Relaxed structures: AlAs0.5Sb0.5/Al0.5Ga0.5As0.5Sb0.5 on GaAs0.5Sb0.5(001)

Each layer is strained to the substrate's lattice, and an alloy is one quasirandom cell.

Bulk AlAs0.5Sb0.5, strained in its (001) plane (AlAs0.5Sb0.5), relaxed in r2SCAN+rVV10:
{"group": "C2", "cell": {"a": 11.76, "b": 11.76, "c": 11.874, "beta": 90.0}, "sites": [["Al", "2a", 0, 0.2484, 0], ["Al", "2a", 0, 0.7646, 0], ["Al", "2b", 0, 0.2365, 0.5], ["Al", "2b", 0, 0.7497, 0.5], ["Al", "4c", 0.0056, 0.0068, 0.7598], ["Al", "4c", 0.0079, 0.4919, 0.7603], ["Al", "4c", 0.2359, 0.2499, 0.7507], ["Al", "4c", 0.2419, 0.0073, 0.5103], ["Al", "4c", 0.2433, 0.994, 0.0083], ["Al", "4c", 0.2493, 0.2505, 0.2308], ["As", "4c", 0.1193, 0.1253, 0.6307], ["As", "4c", 0.1212, 0.1248, 0.1199], ["As", "4c", 0.1251, 0.88, 0.8797], ["As", "4c", 0.1257, 0.3699, 0.8812], ["Sb", "4c", 0.1251, 0.3711, 0.3706], ["Sb", "4c", 0.1256, 0.879, 0.3702], ["Sb", "4c", 0.1282, 0.6253, 0.1207], ["Sb", "4c", 0.1301, 0.6247, 0.63]]}

Bulk Al0.5Ga0.5As0.5Sb0.5, strained in its (001) plane (8 Al, 8 As, 8 Ga and 8 Sb atoms), relaxed in r2SCAN+rVV10:
32
Lattice="8.3156 0 0 0 8.3156 0 0 0 11.8155" pbc="T T T"
Ga 4.066 4.157 0.644
Ga 0.106 4.266 0.732
Ga 4.153 8.309 0.73
Al 0 8.209 0.84
As 2.118 4.198 2.151
Sb 6.213 4.179 2.168
As 2.113 8.282 2.155
As 6.198 8.276 2.156
Al 2.092 2.083 3.453
Ga 6.231 1.962 3.583
Al 2.188 6.243 3.574
Al 6.109 6.354 3.69
Sb 0.04 2.031 5.101
Sb 4.126 2.054 5.119
Sb 0.027 6.275 5.108
As 4.11 6.279 5.117
Ga 4.156 4.268 6.543
Al 8.313 4.151 6.639
Al 4.044 8.204 6.655
Al 0.127 8.31 6.77
Sb 2.118 4.183 8.177
Sb 6.194 4.194 8.185
As 2.125 8.271 8.196
Sb 6.207 8.287 8.185
Ga 2.184 1.976 9.607
Ga 6.116 2.081 9.713
Al 2.089 6.338 9.724
Ga 6.234 6.244 9.811
As 4.115 2.047 11.131
Sb 0.025 2.059 11.123
As 0.032 6.277 11.135
As 4.134 6.264 11.133

A superlattice of the two layers (36 Al, 26 As, 12 Ga and 22 Sb atoms), relaxed in r2SCAN:
96
Lattice="8.3156 0 0 0 8.3156 0 0 0 35.5346" pbc="T T T"
Al 4.259 4.257 0.738
Al 8.209 4.136 0.779
Al 4.143 8.242 0.839
Al 0.016 0.018 0.886
As 6.232 0.002 2.225
As 6.229 4.158 2.239
As 2.082 0.006 2.266
Sb 2.081 4.156 2.26
Al 6.222 2.067 3.639
Al 6.312 6.247 3.602
Al 1.979 6.352 3.727
Al 2.092 1.97 3.762
As 4.197 2.028 5.104
As 8.276 2.046 5.07
As 8.263 6.278 5.116
Sb 4.185 6.263 5.174
Al 8.299 4.149 6.427
Al 8.212 0.019 6.538
Al 4.16 4.011 6.563
Al 4.275 0.124 6.675
Sb 2.044 0.043 8.108
As 6.288 0.057 8.093
Sb 2.029 4.106 8.102
Sb 6.274 4.124 8.111
Al 6.244 6.369 9.527
Al 6.348 1.969 9.655
Al 2.08 6.232 9.655
Al 1.944 2.074 9.784
Sb 4.191 2.046 11.201
As 8.257 2.032 11.214
Sb 4.208 6.278 11.209
Sb 8.272 6.264 11.203
Al 8.191 4.036 12.645
Al 8.297 0.104 12.755
Al 4.303 4.153 12.767
Al 4.167 0.014 12.875
As 6.278 0.037 14.218
As 2.032 0.052 14.172
Sb 2.047 4.124 14.159
As 6.293 4.113 14.225
Al 6.365 6.238 15.541
Al 1.942 6.354 15.576
Al 2.058 1.979 15.714
Al 6.258 2.067 15.677
As 4.158 2.036 17.047
Sb 4.158 6.254 16.999
As 8.313 2.049 17.104
As 8.308 6.275 17.067
Ga 4.082 4.064 18.448
Ga 0.07 4.176 18.435
Ga 4.177 0.068 18.539
Al 8.3 8.307 18.521
As 2.082 4.163 19.888
As 2.083 8.31 19.894
As 6.233 8.311 19.937
Sb 6.228 4.152 19.959
Al 2.07 2.078 21.242
Al 2.161 6.242 21.304
Ga 6.251 1.96 21.407
Al 6.129 6.36 21.445
Sb 0.05 2.03 22.928
Sb 4.117 2.057 22.903
Sb 0.031 6.276 22.893
As 4.103 6.283 22.857
Ga 4.154 4.28 24.323
Al 0 4.161 24.446
Al 4.045 8.198 24.435
Al 0.135 8.299 24.578
Sb 2.124 4.186 25.979
Sb 6.19 4.197 25.989
As 2.135 8.263 26.001
Sb 6.206 8.282 25.989
Ga 2.189 1.975 27.417
Ga 6.117 2.078 27.53
Al 2.094 6.334 27.537
Ga 6.235 6.244 27.629
As 4.113 2.046 28.956
Sb 0.034 2.059 28.951
As 0.042 6.278 28.961
As 4.13 6.264 28.954
Ga 4.064 4.163 30.292
Ga 0.118 4.271 30.389
Ga 4.147 8.303 30.379
Al 0.015 8.207 30.493
As 2.13 4.204 31.832
Sb 6.211 4.186 31.809
As 2.121 8.275 31.841
As 6.199 8.264 31.794
Al 2.103 2.082 33.143
Ga 6.224 1.957 33.204
Al 2.205 6.243 33.296
Al 6.106 6.353 33.347
Sb 0.008 2.041 34.741
Sb 4.158 2.058 34.794
Sb 0.003 6.271 34.79
As 4.152 6.282 34.848
